Relaxed structures from a DFT study of gaseous SnH3(NHtBu); name: (tert-butylamido)trihydridotin

They can include metastable forms and fragments. An ion may have rearranged or come apart. Learned potentials proposed many of the starting structures.

The neutral form of SnH3(NHtBu) (4 C, 13 H, 1 N and 1 Sn atoms, singlet), relaxed in ωB97X-D3(BJ):
19
pbc="F F F"
Sn -0.617 -2.422 -0.435
H -1.726 -3.419 0.391
H 0.987 -2.942 -0.136
H -0.905 -2.448 -2.113
C 1.162 0.366 1.12
C -0.002 0.528 0.127
C 0.537 0.522 -1.307
C -0.728 1.854 0.395
N -0.985 -0.559 0.257
H 1.691 -0.585 0.95
H 1.893 1.186 1.024
H 0.786 0.366 2.156
H 1.117 -0.394 -1.517
H 1.212 1.375 -1.475
H -0.291 0.581 -2.03
H -1.551 1.99 -0.322
H -0.039 2.711 0.314
H -1.157 1.86 1.411
H -1.382 -0.57 1.189

The cation of SnH3(NHtBu) (4 C, 13 H, 1 N and 1 Sn atoms, charge +1, doublet), relaxed in ωB97X-D3(BJ):
19
pbc="F F F"
Sn -2.386 -0.961 -0.91
H -2.229 -2.385 -0.028
H -1.739 -0.964 -2.466
H -3.803 -0.077 -0.685
C 0.873 -1.188 -0.152
C 0.433 0.222 0.236
C 1.015 1.279 -0.746
C 0.83 0.573 1.683
N -1.003 0.348 0.112
H 0.437 -1.941 0.522
H 1.967 -1.269 -0.079
H 0.6 -1.426 -1.193
H 0.723 1.063 -1.784
H 0.694 2.298 -0.48
H 2.111 1.231 -0.672
H 0.506 1.591 1.954
H 0.397 -0.144 2.396
H 1.925 0.531 1.771
H -1.351 1.218 0.522

The anion of SnH3(NHtBu) (4 C, 13 H, 1 N and 1 Sn atoms, charge -1, doublet), relaxed in ωB97X-D3(BJ):
19
pbc="F F F"
Sn -2.197 -0.611 -1.376
H -2.167 -2.294 -0.888
H -3.028 -0.908 -3.023
H -3.638 0.016 -0.595
C 0.983 -1.212 0.055
C 0.454 0.194 0.368
C 1.007 1.187 -0.677
C 0.966 0.615 1.762
N -1.004 0.135 0.392
H 0.563 -1.936 0.77
H 2.086 -1.249 0.108
H 0.671 -1.523 -0.955
H 0.649 0.909 -1.68
H 0.641 2.207 -0.463
H 2.113 1.214 -0.682
H 0.583 1.617 2.022
H 0.601 -0.093 2.523
H 2.072 0.649 1.803
H -1.357 1.081 0.537

The neutral form of SnH2(NHtBu) (4 C, 12 H, 1 N and 1 Sn atoms, doublet), relaxed in ωB97X-D3(BJ):
18
pbc="F F F"
Sn 2.137 -1.654 -0.448
H 3.538 -1.242 -1.369
H 2.582 -1.831 1.209
C -0.336 -0.395 1.377
C -0.299 0.237 -0.016
C -0.551 1.749 0.096
C -1.378 -0.403 -0.906
N 1.04 0.047 -0.588
H -1.305 -0.203 1.865
H 0.463 0.017 2.012
H -0.205 -1.489 1.324
H 0.208 2.216 0.742
H -1.549 1.953 0.516
H -0.497 2.226 -0.896
H -2.387 -0.244 -0.493
H -1.205 -1.487 -0.997
H -1.352 0.032 -1.919
H 1.097 0.47 -1.508

The cation of SnH2(NHtBu) (4 C, 12 H, 1 N and 1 Sn atoms, charge +1, singlet), relaxed in ωB97X-D3(BJ):
18
pbc="F F F"
Sn -0.995 2.344 -0.873
H -1.09 3.918 -0.297
H -1.591 1.821 -2.344
C -0.519 -1.035 1.356
C 0.17 -0.311 0.194
C 1.69 -0.501 0.258
C -0.38 -0.79 -1.145
N -0.113 1.144 0.333
H -0.153 -0.662 2.326
H -1.61 -0.895 1.317
H -0.305 -2.113 1.31
H 2.096 -0.118 1.207
H 2.19 0.023 -0.572
H 1.94 -1.57 0.193
H 0.104 -0.273 -1.991
H -1.473 -0.653 -1.207
H -0.184 -1.864 -1.272
H 0.222 1.535 1.207

The anion of SnH2(NHtBu) (4 C, 12 H, 1 N and 1 Sn atoms, charge -1, singlet), relaxed in ωB97X-D3(BJ):
18
pbc="F F F"
Sn 0.979 2.727 -0.499
H 2.495 2.238 0.325
H 1.433 1.791 -1.978
C -1.194 -0.863 1.201
C -0.266 -0.173 0.181
C 1.16 -0.701 0.372
C -0.748 -0.524 -1.243
N -0.273 1.266 0.429
H -0.851 -0.644 2.225
H -2.225 -0.48 1.101
H -1.223 -1.96 1.06
H 1.526 -0.436 1.377
H 1.841 -0.241 -0.359
H 1.196 -1.799 0.253
H -0.114 -0.012 -1.983
H -1.788 -0.18 -1.386
H -0.718 -1.613 -1.438
H -1.229 1.603 0.36
